Relaxed structures from a DFT study of one N2 molecule in fluorosilicate glass (SiOF) with 7% F (modelled as Si36F8O68)

They can include metastable forms, forms that only their symmetry keeps from distorting, and reference structures, such as a clean host or a free molecule. Many lattices were held, and may come from another functional. Learned potentials proposed many of the starting structures, and made any amorphous part.

A cell of the film with one added N2 (8 F, 2 N, 68 O and 36 Si atoms), relaxed in r2SCAN+rVV10:
114
Lattice="11.5914 -0.0916 -0.1831 -0.0939 12.4355 0.1593 -0.1826 0.161 11.8605" pbc="T T T"
O 5.013 0.042 -0.026
O 2.034 8.598 0.244
O 10.649 0.772 0.309
F 5.905 7.188 0.268
Si 0.825 7.514 0.252
Si 8.907 4.242 0.385
O 1.43 6.035 0.48
O 8.895 11.13 0.573
Si 10.432 11.601 0.591
Si 2.834 5.311 0.752
Si 7.428 10.524 0.751
O 7.792 3.247 0.996
O 7.524 8.976 1.218
Si 6.231 3.012 1.275
O 2.566 3.806 1.267
O 11.407 7.795 1.269
Si 5.506 0.073 1.521
O 9.502 5.14 1.582
Si 6.574 7.726 1.595
O 6.557 11.371 1.838
O 6.09 1.533 1.868
F 3.592 6.12 1.887
O 11.094 11.205 2.001
O 7.399 6.527 2.28
F 0.866 2.249 2.449
F 5.72 4.051 2.353
O 5.419 8.178 2.624
Si 2.135 3.169 2.679
O 4.169 12.27 2.686
Si 8.794 5.929 2.812
Si 11.227 7.699 2.875
O 3.348 2.267 3.228
O 9.762 7.137 3.234
Si 10.725 10.664 3.47
O 11.261 9.148 3.558
Si 3.671 0.766 3.72
O 1.747 4.343 3.692
O 0.778 6.821 3.673
O 9.131 10.858 3.747
O 8.593 4.976 4.104
O 2.3 0.125 4.234
Si 5.259 7.88 4.198
Si 0.967 5.467 4.533
F 5.291 6.325 4.487
O 3.859 8.455 4.73
O 11.124 4.802 4.788
O -0.119 11.562 4.83
O 6.802 11.742 4.768
O 4.757 0.797 4.918
O 6.502 8.57 4.968
Si 8.349 11.369 5.079
Si 9.623 4.44 5.245
O 9.484 2.839 5.341
Si 1.374 11.643 5.412
O 9.212 0.209 5.522
O 2.013 10.165 5.485
N 6.281 3.415 5.584
Si 5.512 12.012 5.709
O 1.852 5.789 5.842
O 4.566 10.712 5.837
Si 3.451 9.544 5.851
O 8.32 10.129 6.131
Si 9.605 1.554 6.309
Si 7.426 8.795 6.267
N 6.105 4.104 6.439
O 8.363 7.515 6.447
O 9.327 5.119 6.688
O 11.113 1.492 6.893
O 1.381 12.286 6.887
O 2.989 3.804 7.227
O 6.03 12.386 7.19
Si 2.202 5.21 7.297
O 3.367 8.837 7.291
O 8.547 1.727 7.502
Si 8.918 6.447 7.514
F 6.494 8.96 7.539
Si 0.716 0.781 7.811
O 4.365 1.641 7.889
F 0.839 4.94 8.079
O 3.05 6.324 8.099
Si 3.173 2.627 8.336
O 10.164 7.11 8.284
O 1.039 7.992 8.277
Si 5.477 0.579 8.365
O 1.802 1.79 8.443
Si 2.655 7.877 8.366
O 7.76 6.133 8.594
Si 8.046 2.033 8.983
Si 11.27 8.042 8.962
O 10.857 9.62 8.999
O -0.026 12.276 9.113
O 6.642 1.278 9.239
O 7.841 3.606 9.173
O 4.717 11.866 9.454
O 3.583 3.322 9.734
Si 7.308 5.036 9.676
O 5.698 5.001 9.803
O 3.126 8.307 9.844
O 9.139 1.522 10.05
Si 0.061 10.908 9.953
O 1.617 10.47 10.104
F 0.048 2.357 10.452
Si 4.517 4.277 10.638
O -0.113 7.675 10.687
Si 2.628 9.455 10.87
Si 4.957 11.39 10.975
Si 10.281 2.063 11.051
O 8.03 5.331 11.108
O 6.456 10.803 11.191
O 11.026 11.041 11.237
O 3.572 5.407 11.301
O 3.905 10.251 11.406
O 9.922 3.509 11.65
O 5.192 3.364 11.792

A cell of the film with one added N2 (8 F, 2 N, 68 O and 36 Si atoms), relaxed in r2SCAN+rVV10:
114
Lattice="11.5914 -0.0916 -0.1831 -0.0939 12.4355 0.1593 -0.1826 0.161 11.8605" pbc="T T T"
O 5.139 0.057 -0.058
O 5.372 3.181 -0.043
O 2.034 8.628 0.246
O 10.651 0.758 0.311
F 5.888 7.172 0.286
Si 0.826 7.542 0.265
Si 8.919 4.269 0.395
N 2.189 0.859 0.505
O 1.433 6.062 0.468
O 8.927 11.076 0.535
Si 10.453 11.582 0.572
Si 7.457 10.483 0.734
Si 2.808 5.292 0.755
O 7.785 3.316 1.031
O 7.536 8.942 1.225
Si 6.236 3.017 1.3
O 2.473 3.807 1.289
O 11.427 7.809 1.3
Si 5.583 0.07 1.503
O 9.526 5.182 1.575
Si 6.568 7.709 1.609
O 6.616 11.353 1.825
O 6.163 1.526 1.877
F 3.594 6.088 1.88
O 11.112 11.181 1.983
O 7.391 6.507 2.29
F 5.681 4.022 2.385
F 0.777 2.341 2.624
O 5.418 8.169 2.641
O 4.219 12.273 2.635
Si 2.111 3.189 2.732
Si 8.802 5.939 2.818
Si 11.229 7.706 2.903
O 3.328 2.248 3.198
O 9.752 7.158 3.248
Si 10.737 10.67 3.463
O 11.27 9.155 3.584
Si 3.688 0.75 3.669
O 0.762 6.816 3.714
O 9.143 10.867 3.729
O 1.843 4.386 3.762
O 8.605 4.974 4.099
O 2.337 0.059 4.167
Si 5.253 7.87 4.216
F 5.287 6.317 4.504
Si 0.972 5.465 4.576
O 3.852 8.444 4.748
O 6.798 11.723 4.742
O 11.136 4.736 4.771
O -0.108 11.585 4.814
O 4.771 0.8 4.872
O 6.496 8.563 4.985
Si 8.348 11.366 5.059
Si 9.625 4.431 5.245
O 9.426 2.839 5.369
Si 1.392 11.645 5.386
O 9.194 0.212 5.507
O 1.997 10.153 5.505
Si 5.509 12.009 5.68
O 4.55 10.72 5.817
O 1.792 5.814 5.918
Si 3.443 9.544 5.859
O 8.327 10.13 6.114
Si 9.595 1.542 6.311
Si 7.432 8.801 6.271
O 8.377 7.528 6.455
O 9.357 5.138 6.68
O 11.119 1.491 6.846
O 1.424 12.336 6.839
O 3.024 3.831 7.238
O 6.029 12.385 7.16
Si 2.22 5.225 7.348
O 3.372 8.858 7.311
O 8.581 1.672 7.547
Si 8.93 6.454 7.516
F 6.51 8.977 7.549
Si 0.728 0.798 7.771
O 4.322 1.595 7.853
O 3.092 6.343 8.118
F 0.898 4.934 8.191
Si 5.458 0.562 8.334
Si 3.176 2.624 8.321
O 10.173 7.107 8.301
O 1.061 7.978 8.323
O 1.777 1.836 8.416
Si 2.681 7.89 8.393
O 7.755 6.127 8.578
Si 8.016 2.026 8.992
Si 11.275 8.046 8.977
O 10.862 9.625 8.976
O 7.839 3.608 9.14
O -0.003 12.27 9.061
O 6.593 1.303 9.21
O 4.743 11.833 9.434
O 3.621 3.276 9.73
Si 7.317 5.033 9.671
O 5.708 4.988 9.832
O 3.17 8.322 9.867
Si 0.081 10.912 9.916
O 9.036 1.513 10.129
O 1.63 10.452 10.064
F -0.055 2.351 10.383
Si 4.524 4.246 10.65
O -0.137 7.711 10.715
Si 2.642 9.475 10.874
Si 4.997 11.38 10.96
Si 10.23 2.054 11.066
O 8.062 5.334 11.088
O 6.474 10.739 11.178
O 11.064 11.061 11.207
N 2.168 0.719 11.307
O 3.546 5.352 11.305
O 3.894 10.301 11.426
O 9.918 3.499 11.687

A cell of the film with one added N2 (8 F, 2 N, 68 O and 36 Si atoms), relaxed in r2SCAN+rVV10:
114
Lattice="11.5914 -0.0916 -0.1831 -0.0939 12.4355 0.1593 -0.1826 0.161 11.8605" pbc="T T T"
O 4.957 0.015 0.047
O 10.722 0.748 0.221
F 5.994 7.223 0.221
Si 0.807 7.471 0.234
O 2.041 8.526 0.225
Si 8.909 4.225 0.395
O 1.388 5.981 0.467
O 8.892 11.174 0.589
Si 10.448 11.589 0.566
Si 2.807 5.289 0.758
Si 7.435 10.556 0.818
O 7.784 3.228 0.984
Si 6.217 3.021 1.257
O 2.573 3.779 1.273
O 11.399 7.771 1.256
O 7.551 9.009 1.29
Si 5.49 0.083 1.579
O 9.492 5.118 1.602
Si 6.597 7.738 1.588
O 6.054 1.56 1.883
F 3.532 6.119 1.899
O 6.571 11.411 1.903
O 11.109 11.222 1.983
F 5.714 4.09 2.309
O 7.401 6.534 2.289
F 0.904 2.19 2.456
O 5.383 8.152 2.565
Si 2.14 3.152 2.691
Si 8.789 5.92 2.827
O 4.176 12.28 2.772
Si 11.222 7.696 2.865
O 9.763 7.127 3.239
O 3.369 2.294 3.275
Si 10.737 10.679 3.45
O 11.25 9.155 3.529
O 1.7 4.332 3.672
O 0.775 6.827 3.676
O 9.146 10.896 3.734
Si 3.697 0.804 3.796
O 8.585 4.964 4.118
Si 5.239 7.868 4.144
O 2.33 0.184 4.342
Si 0.957 5.467 4.531
F 5.241 6.318 4.452
O 3.866 8.48 4.7
O 11.115 4.821 4.811
O -0.096 11.574 4.803
O 6.823 11.757 4.809
O 6.526 8.535 4.867
O 4.807 0.843 4.973
Si 8.369 11.361 5.086
O 9.509 2.815 5.334
Si 9.619 4.423 5.255
Si 1.372 11.652 5.443
O 2.019 10.175 5.486
O 9.237 0.174 5.579
Si 5.53 12.022 5.746
O 1.872 5.775 5.824
Si 3.462 9.555 5.835
O 4.566 10.731 5.821
O 8.336 10.071 6.078
Si 7.418 8.751 6.187
Si 9.593 1.549 6.336
O 8.338 7.468 6.417
O 9.312 5.084 6.706
O 1.316 12.247 6.935
O 11.079 1.493 6.973
O 3.021 3.785 7.197
O 6.024 12.342 7.247
Si 2.246 5.198 7.274
O 3.382 8.834 7.27
F 6.429 8.925 7.417
O 8.487 1.77 7.477
Si 8.917 6.434 7.506
Si 0.701 0.781 7.858
O 4.372 1.619 7.925
F 0.894 4.936 8.079
O 3.115 6.31 8.061
O 10.178 7.121 8.232
Si 3.185 2.627 8.33
O 1.08 7.923 8.267
Si 2.698 7.855 8.345
Si 5.478 0.557 8.415
O 1.81 1.795 8.436
O 7.776 6.143 8.611
Si 11.305 8.013 8.93
O 10.961 9.605 8.944
N 8.342 11.163 8.945
Si 8.028 2.044 8.979
O 7.793 3.612 9.182
O 0.001 12.29 9.197
O 6.644 1.267 9.279
N 8.243 10.104 9.27
O 4.714 11.857 9.519
O 3.581 3.359 9.713
Si 7.305 5.053 9.694
O 5.694 5.051 9.821
O 3.162 8.297 9.823
O 9.164 1.557 10.01
Si 0.101 10.883 9.968
O 1.658 10.465 10.141
F 0.061 2.438 10.407
Si 4.512 4.299 10.633
O -0.125 7.65 10.664
Si 2.65 9.412 10.878
Si 10.31 2.078 11.012
Si 4.933 11.376 11.042
O 8.045 5.327 11.12
O 11.001 10.947 11.235
O 3.563 5.412 11.319
O 6.433 10.813 11.279
O 3.913 10.202 11.451
O 9.929 3.493 11.673
O 5.19 3.36 11.765

A cell of the film with one added N2 (8 F, 2 N, 68 O and 36 Si atoms), relaxed in r2SCAN+rVV10:
114
Lattice="11.5914 -0.0916 -0.1831 -0.0939 12.4355 0.1593 -0.1826 0.161 11.8605" pbc="T T T"
O 10.088 3.285 -0.093
O 5.007 0.036 -0.011
O 10.799 0.713 0.202
Si 0.82 7.518 0.243
O 2.04 8.59 0.228
F 5.945 7.19 0.271
Si 8.912 4.263 0.407
O 1.42 6.032 0.446
O 8.91 11.168 0.542
Si 10.471 11.56 0.56
Si 2.83 5.322 0.723
Si 7.45 10.547 0.737
O 7.729 3.37 1.038
O 7.553 8.997 1.204
Si 6.186 3.042 1.301
O 2.578 3.824 1.263
O 11.421 7.787 1.28
Si 5.526 0.08 1.528
O 9.516 5.197 1.572
Si 6.601 7.752 1.595
F 3.589 6.156 1.839
O 6.587 11.388 1.834
O 6.112 1.545 1.861
O 11.085 11.174 1.993
O 7.411 6.556 2.304
F 0.946 2.189 2.418
F 5.629 4.043 2.391
O 5.439 8.214 2.612
N 9.251 1.212 2.685
Si 2.175 3.157 2.669
O 4.203 12.271 2.713
N 9.753 2.198 2.789
Si 8.806 5.945 2.827
Si 11.246 7.683 2.887
O 3.41 2.279 3.208
O 9.772 7.151 3.266
Si 10.759 10.639 3.475
O 11.326 9.133 3.569
Si 3.725 0.791 3.74
O 1.752 4.297 3.704
O 0.765 6.762 3.671
O 9.171 10.785 3.803
O 8.599 4.959 4.096
Si 5.272 7.912 4.186
O 2.358 0.183 4.303
Si 0.948 5.41 4.537
F 5.309 6.358 4.475
O 3.869 8.483 4.712
O 11.116 4.707 4.778
O -0.075 11.593 4.789
O 6.843 11.74 4.784
O 4.836 0.834 4.915
O 6.508 8.607 4.965
Si 8.383 11.349 5.109
Si 9.605 4.421 5.261
Si 1.396 11.674 5.425
O 9.252 0.193 5.541
O 9.386 2.838 5.463
O 2.029 10.193 5.482
Si 5.548 12.021 5.715
Si 3.465 9.566 5.84
O 4.576 10.738 5.825
O 1.81 5.762 5.853
O 8.313 10.138 6.192
Si 7.414 8.805 6.281
Si 9.592 1.525 6.376
O 8.353 7.525 6.44
O 9.348 5.152 6.68
O 11.115 1.508 6.917
O 1.353 12.278 6.916
O 2.978 3.799 7.227
O 6.037 12.372 7.212
Si 2.198 5.207 7.306
O 3.372 8.848 7.276
Si 8.917 6.465 7.507
F 6.464 8.937 7.544
O 8.566 1.581 7.605
Si 0.705 0.786 7.843
O 4.313 1.6 7.841
F 0.86 4.952 8.133
O 3.076 6.328 8.068
Si 3.164 2.617 8.326
O 10.16 7.121 8.282
O 1.054 7.966 8.275
Si 5.435 0.57 8.36
Si 2.674 7.876 8.35
O 1.788 1.795 8.474
O 7.75 6.136 8.575
Si 11.28 8.042 8.947
O 10.887 9.624 8.943
Si 7.987 2.01 9.026
O 7.85 3.604 9.096
O -0.033 12.287 9.157
O 6.546 1.328 9.252
O 4.688 11.862 9.463
O 3.619 3.3 9.715
Si 7.334 5.023 9.655
O 5.728 4.982 9.824
O 3.148 8.304 9.828
Si 0.078 10.887 9.942
O 1.64 10.464 10.082
O 8.974 1.514 10.198
F -0.14 2.45 10.271
Si 4.522 4.269 10.632
O -0.127 7.702 10.683
Si 2.643 9.446 10.858
Si 10.234 2.049 11.047
Si 4.954 11.39 10.982
O 8.105 5.309 11.06
O 6.463 10.823 11.185
O 11.041 10.928 11.237
O 3.559 5.404 11.265
O 3.913 10.24 11.413
O 5.154 3.364 11.813

A cell of the film with one added N2 (8 F, 2 N, 68 O and 36 Si atoms), relaxed in r2SCAN+rVV10:
114
Lattice="11.5914 -0.0916 -0.1831 -0.0939 12.4355 0.1593 -0.1826 0.161 11.8605" pbc="T T T"
O 10.2 3.316 -0.062
O 5.07 0.039 0.047
O 5.406 3.201 -0.025
O 10.887 0.734 0.247
F 6.016 7.231 0.315
Si 0.905 7.526 0.292
O 2.121 8.603 0.283
Si 8.997 4.264 0.435
O 1.511 6.043 0.509
O 8.989 11.196 0.591
Si 10.552 11.583 0.611
Si 2.927 5.341 0.78
Si 7.532 10.57 0.79
O 7.821 3.327 1.013
Si 6.275 3.043 1.312
O 2.688 3.839 1.313
O 11.491 7.793 1.316
O 7.638 9.02 1.258
Si 5.596 0.091 1.583
O 9.568 5.184 1.625
Si 6.678 7.778 1.643
O 6.178 1.56 1.905
F 3.682 6.175 1.899
O 6.665 11.406 1.888
O 11.161 11.201 2.047
O 7.48 6.573 2.345
F 1.048 2.189 2.429
F 5.758 4.075 2.392
N 9.343 1.246 2.73
Si 2.262 3.167 2.709
O 5.52 8.243 2.665
N 9.859 2.225 2.843
O 4.28 12.285 2.776
Si 8.868 5.952 2.873
Si 11.313 7.692 2.924
O 3.492 2.299 3.273
O 9.842 7.154 3.301
Si 10.83 10.653 3.523
O 11.39 9.143 3.604
O 1.808 4.304 3.734
O 0.837 6.777 3.708
Si 3.799 0.807 3.801
O 9.242 10.799 3.851
O 8.661 4.974 4.149
Si 5.359 7.929 4.237
O 2.427 0.199 4.354
F 5.403 6.374 4.516
Si 1.017 5.423 4.571
O 11.183 4.73 4.819
O 3.955 8.491 4.773
O 0 11.592 4.845
O 6.917 11.764 4.833
O 4.904 0.847 4.981
O 6.595 8.626 5.016
Si 8.458 11.37 5.156
Si 9.675 4.44 5.308
O 9.466 2.856 5.514
O 2.115 10.203 5.526
Si 1.473 11.68 5.474
O 9.331 0.214 5.58
Si 5.627 12.037 5.772
O 1.887 5.772 5.882
Si 3.549 9.578 5.896
O 4.661 10.749 5.883
O 8.389 10.166 6.246
Si 7.497 8.827 6.333
Si 9.674 1.541 6.423
O 8.444 7.554 6.491
O 9.422 5.171 6.727
O 11.197 1.516 6.965
O 1.431 12.279 6.968
O 3.054 3.806 7.25
Si 2.276 5.216 7.335
O 3.452 8.865 7.334
O 6.121 12.389 7.267
Si 8.997 6.485 7.556
F 6.545 8.952 7.596
O 8.648 1.593 7.652
Si 0.787 0.793 7.891
O 4.408 1.627 7.901
O 3.152 6.337 8.1
F 0.938 4.96 8.162
O 10.24 7.132 8.338
O 1.131 7.979 8.312
Si 5.523 0.588 8.417
Si 3.244 2.637 8.364
Si 2.749 7.883 8.395
O 1.875 1.803 8.512
O 7.825 6.157 8.617
Si 11.364 8.052 8.996
O 10.967 9.634 9.002
Si 8.075 2.029 9.073
O 7.927 3.622 9.134
O 0.052 12.299 9.211
O 6.64 1.338 9.31
O 4.771 11.88 9.516
O 3.679 3.346 9.745
Si 7.415 5.042 9.696
O 5.809 5.003 9.868
O 3.215 8.3 9.879
Si 0.161 10.899 9.997
O 1.722 10.473 10.135
O 9.074 1.544 10.239
F -0.031 2.461 10.317
Si 4.598 4.292 10.67
O -0.03 7.703 10.727
Si 2.723 9.45 10.908
Si 5.031 11.401 11.034
Si 10.336 2.072 11.088
O 8.193 5.327 11.098
O 6.543 10.843 11.239
O 3.654 5.432 11.32
O 11.122 10.944 11.292
O 4.002 10.237 11.452

A cell of the film with one added N2 (8 F, 2 N, 68 O and 36 Si atoms), relaxed in r2SCAN+rVV10:
114
Lattice="11.5914 -0.0916 -0.1831 -0.0939 12.4355 0.1593 -0.1826 0.161 11.8605" pbc="T T T"
O 4.959 0.027 -0.029
Si 0.768 7.501 0.249
O 1.962 8.603 0.237
O 10.607 0.757 0.33
F 5.849 7.178 0.258
Si 8.856 4.216 0.376
O 1.397 6.03 0.467
O 8.835 11.128 0.559
Si 10.377 11.585 0.589
Si 2.8 5.309 0.749
Si 7.374 10.508 0.734
O 7.747 3.201 0.967
O 7.484 8.958 1.193
Si 6.188 2.978 1.265
O 2.531 3.812 1.282
O 11.352 7.759 1.273
Si 5.452 0.047 1.518
O 9.428 5.115 1.583
Si 6.524 7.72 1.58
O 6.502 11.342 1.829
O 6.041 1.505 1.872
F 3.56 6.132 1.872
O 11.034 11.161 1.993
F 5.7 4.029 2.342
O 7.336 6.518 2.275
F 0.822 2.261 2.457
O 5.374 8.194 2.608
Si 2.102 3.164 2.69
O 4.117 12.241 2.683
Si 8.723 5.907 2.813
Si 11.168 7.664 2.879
O 3.31 2.242 3.212
O 9.7 7.107 3.238
Si 10.674 10.629 3.466
O 11.209 9.113 3.561
Si 3.628 0.746 3.716
O 1.734 4.326 3.724
O 0.712 6.78 3.68
O 9.081 10.82 3.748
O 8.51 4.951 4.102
O 2.257 0.115 4.242
Si 5.217 7.886 4.18
Si 0.894 5.425 4.542
F 5.259 6.33 4.456
O 11.426 11.448 4.631
O 11.048 4.723 4.735
O 3.815 8.444 4.722
O 6.756 11.708 4.774
O 4.724 0.777 4.904
O 6.459 8.572 4.955
Si 8.305 11.337 5.081
Si 9.548 4.406 5.234
O 9.377 2.809 5.356
Si 1.325 11.623 5.404
O 9.169 0.179 5.514
N 5.422 3.667 5.464
O 1.963 10.144 5.471
Si 5.465 11.989 5.71
Si 3.399 9.526 5.847
O 4.511 10.697 5.845
O 1.722 5.762 5.883
O 8.279 10.104 6.142
N 6.264 3.809 6.177
Si 9.551 1.521 6.311
Si 7.375 8.775 6.262
O 8.3 7.486 6.435
O 9.307 5.11 6.674
O 11.074 1.482 6.861
O 1.326 12.254 6.885
O 2.904 3.789 7.244
O 5.977 12.375 7.189
Si 2.112 5.19 7.33
O 3.304 8.814 7.284
O 8.521 1.648 7.532
Si 8.864 6.424 7.504
F 6.435 8.933 7.529
Si 0.657 0.759 7.799
O 4.307 1.634 7.881
O 2.982 6.309 8.102
F 0.773 4.922 8.151
Si 3.107 2.605 8.341
O 10.095 7.098 8.286
O 0.973 7.978 8.276
Si 5.418 0.57 8.36
O 1.744 1.755 8.446
Si 2.59 7.863 8.364
O 7.699 6.095 8.574
Si 7.997 1.998 8.995
Si 11.204 8.026 8.963
O 10.79 9.602 9
O -0.106 12.259 9.093
O 6.578 1.269 9.242
O 7.815 3.577 9.156
O 4.653 11.859 9.448
O 3.519 3.293 9.742
Si 7.263 4.998 9.662
O 5.652 4.946 9.785
O 3.06 8.298 9.841
Si -0.006 10.897 9.942
O 9.064 1.493 10.091
O 1.554 10.465 10.088
F -0.018 2.32 10.443
Si 4.466 4.244 10.635
O -0.177 7.657 10.688
Si 2.561 9.452 10.861
Si 4.897 11.378 10.966
Si 10.227 2.041 11.065
O 7.978 5.302 11.095
O 6.395 10.788 11.179
O 10.969 11.035 11.229
O 3.538 5.388 11.297
O 3.839 10.245 11.398
O 9.887 3.497 11.653
O 5.136 3.33 11.792

A cell of the film with one added N2 (8 F, 2 N, 68 O and 36 Si atoms), relaxed in r2SCAN+rVV10:
114
Lattice="11.8931 -0.1358 -0.2051 -0.1372 11.8298 0.1637 -0.206 0.1629 12.0272" pbc="T T T"
F 10.098 0.432 0.005
O 5.888 3.293 0.049
O 11.103 3.77 0.189
Si 0.655 3.236 0.661
O 0.495 1.636 0.805
F 3.165 11.762 0.771
O 7.154 8.012 0.862
O 6.109 5.608 1.28
O 2.328 7.016 1.323
Si 5.582 4.081 1.424
O 3.994 4.041 1.768
O 1.306 3.893 1.966
Si 6.576 6.992 1.964
Si 3.34 11.428 2.3
O 4.255 10.102 2.425
O 6.41 3.361 2.61
O 5.275 7.665 2.635
O 4.175 0.872 2.85
F 9.885 2.141 2.806
Si 2.698 4.091 2.754
Si 2.076 6.964 2.916
O 1.9 11.14 2.941
O 11.634 0.315 3.065
O 7.715 6.723 3.086
O 0.499 7.156 3.214
O 11.686 9.548 3.342
Si 4.379 8.782 3.357
O 2.62 5.541 3.468
O 2.914 8.157 3.636
O 2.761 2.895 3.84
Si 0.571 11.059 3.837
Si 10.564 1.196 3.874
Si 11.566 8.054 3.94
O 10.018 7.626 4.009
Si 3.837 1.737 4.188
Si 6.537 3.015 4.17
O 7.627 1.871 4.411
Si 8.474 7.361 4.37
O 9.503 0.188 4.585
O 5.142 2.475 4.752
O 7.728 8.733 4.77
O 5.078 9.185 4.759
O 6.827 11.157 4.858
O 11.263 2.116 4.981
O 6.965 4.33 4.989
Si 8.003 0.488 5.12
O 3.302 0.731 5.307
Si 6.519 9.641 5.307
O 0.931 11.208 5.416
O 0.398 8.196 5.582
F 9.467 4.037 5.686
O 8.39 6.378 5.658
Si 8.127 4.827 5.981
Si 2.041 0.273 6.197
O 0.632 4.122 6.505
Si 0.085 2.599 6.579
O 7.943 0.622 6.725
O 1.323 1.586 6.781
F 6.453 9.549 6.885
Si 0.252 8.096 7.173
O 10.761 8.708 7.376
O 7.743 4.493 7.501
O 2.712 5.481 7.488
O 0.243 6.532 7.546
O 10.984 2.306 7.631
Si 1.11 5.178 7.618
O 2.464 11.226 7.57
F 11.303 11.193 7.787
O 1.485 8.797 7.949
O 5.212 4.757 8.148
Si 8.238 0.028 8.189
O 8.89 10.435 8.216
Si 10.42 9.963 8.321
Si 3.885 5.544 8.612
Si 2.298 10.037 8.618
Si 6.708 4.587 8.735
F 9.373 6.817 8.699
N 4.025 1.778 8.751
O 4.309 7.061 8.903
O 9.132 1.085 9.008
Si 10.417 2.053 9.104
O 0.867 4.523 9.086
O 3.769 9.564 9.059
O 6.749 11.648 9.205
N 3.33 1.766 9.62
O 7.14 5.875 9.632
O 6.773 3.266 9.664
O 9.969 3.457 9.777
O 10.864 9.678 9.843
Si 4.25 8.298 9.93
O 1.499 10.519 9.939
O 3.3 4.892 9.99
Si 8.527 6.621 10.02
O 11.467 1.306 10.1
Si 1.737 4.813 10.419
O 8.248 8.076 10.64
O 5.686 8.547 10.574
Si 6.443 11.637 10.794
Si 0.319 10.045 10.931
O 9.38 5.702 11.032
O 1.265 6.229 11.048
F 4.896 11.363 10.975
O 3.206 8.008 11.131
Si 6.915 2.833 11.227
Si 9.644 4.115 11.225
O 6.902 1.223 11.319
Si 7.028 8.811 11.412
O 1.477 3.64 11.466
O 7.252 10.415 11.497
Si 11.418 0.687 11.601
O 0.713 8.695 11.711
O 8.309 3.416 11.82
Si 1.828 7.534 11.813
O 0.03 11.187 12.03

A cell of the film with one added N2 (8 F, 2 N, 68 O and 36 Si atoms), relaxed in r2SCAN+rVV10:
114
Lattice="11.8931 -0.1358 -0.2051 -0.1372 11.8298 0.1637 -0.206 0.1629 12.0272" pbc="T T T"
F 10.088 0.445 -0.026
O 5.893 3.293 0.038
O 11.111 3.762 0.185
Si 0.658 3.218 0.663
O 0.485 1.619 0.814
O 7.107 8.002 0.838
F 3.156 11.76 0.797
O 6.105 5.596 1.29
O 2.337 7.031 1.321
Si 5.582 4.068 1.419
O 3.994 4.026 1.76
N 9.239 9.893 1.835
O 1.307 3.881 1.966
Si 6.568 6.986 1.962
N 8.581 10.692 2.24
Si 3.35 11.423 2.323
O 4.264 10.097 2.436
O 6.408 3.336 2.597
Si 2.701 4.084 2.75
O 5.278 7.654 2.656
F 9.878 2.095 2.802
O 4.19 0.867 2.869
Si 2.081 6.963 2.912
O 1.917 11.139 2.981
O 11.639 0.292 3.097
O 7.728 6.732 3.067
O 0.503 7.148 3.206
Si 4.383 8.777 3.37
O 11.721 9.536 3.398
O 2.627 5.538 3.456
O 2.914 8.154 3.642
O 2.768 2.893 3.842
Si 10.567 1.184 3.892
Si 0.592 11.054 3.883
O 10.024 7.621 4.013
Si 11.577 8.031 3.954
Si 3.847 1.741 4.199
Si 6.547 3.002 4.158
O 7.629 1.85 4.396
Si 8.478 7.357 4.362
O 9.52 0.189 4.639
O 5.151 2.483 4.759
O 7.729 8.726 4.767
O 5.079 9.183 4.773
O 6.834 11.146 4.912
O 11.265 2.135 4.971
O 6.986 4.321 4.964
Si 8.008 0.488 5.142
O 3.314 0.746 5.329
Si 6.523 9.624 5.328
O 0.951 11.216 5.461
O 8.387 6.373 5.648
O 0.404 8.125 5.596
F 9.479 4.037 5.687
Si 8.132 4.82 5.971
Si 2.052 0.308 6.229
O 0.579 4.158 6.516
Si 0.07 2.622 6.578
O 7.943 0.666 6.742
O 1.329 1.634 6.775
F 6.46 9.498 6.904
Si 0.253 8.103 7.188
O 10.754 8.721 7.36
O 7.738 4.482 7.488
O 2.702 5.442 7.487
O 10.97 2.294 7.626
Si 1.096 5.179 7.643
O 0.262 6.556 7.63
O 2.473 11.294 7.627
F 11.305 11.203 7.79
O 1.477 8.853 7.926
O 5.212 4.737 8.146
Si 8.238 0.044 8.195
O 8.887 10.451 8.203
Si 10.415 9.972 8.31
Si 3.877 5.513 8.607
Si 2.297 10.067 8.63
Si 6.71 4.573 8.728
F 9.385 6.81 8.707
O 4.277 7.04 8.882
O 9.136 1.081 9.034
O 3.762 9.557 9.045
Si 10.422 2.051 9.107
O 0.864 4.498 9.1
O 6.738 11.663 9.191
O 7.144 5.863 9.621
O 6.781 3.252 9.656
O 9.978 3.457 9.775
O 10.856 9.677 9.832
Si 4.228 8.28 9.905
O 3.303 4.858 9.988
Si 8.527 6.612 10.021
O 1.499 10.513 9.964
O 11.483 1.307 10.097
Si 1.743 4.783 10.429
O 5.67 8.512 10.539
O 8.236 8.066 10.636
Si 6.41 11.639 10.775
Si 0.304 10.03 10.933
F 4.858 11.391 10.938
O 9.374 5.693 11.039
O 1.272 6.193 11.071
O 3.185 8 11.108
Si 6.918 2.822 11.222
Si 9.647 4.107 11.225
O 6.893 1.211 11.32
Si 6.998 8.793 11.387
O 1.488 3.601 11.469
O 7.201 10.4 11.465
Si 11.415 0.68 11.594
O 0.689 8.668 11.698
O 8.315 3.398 11.815
Si 1.818 7.52 11.808
O 0.008 11.171 12.034
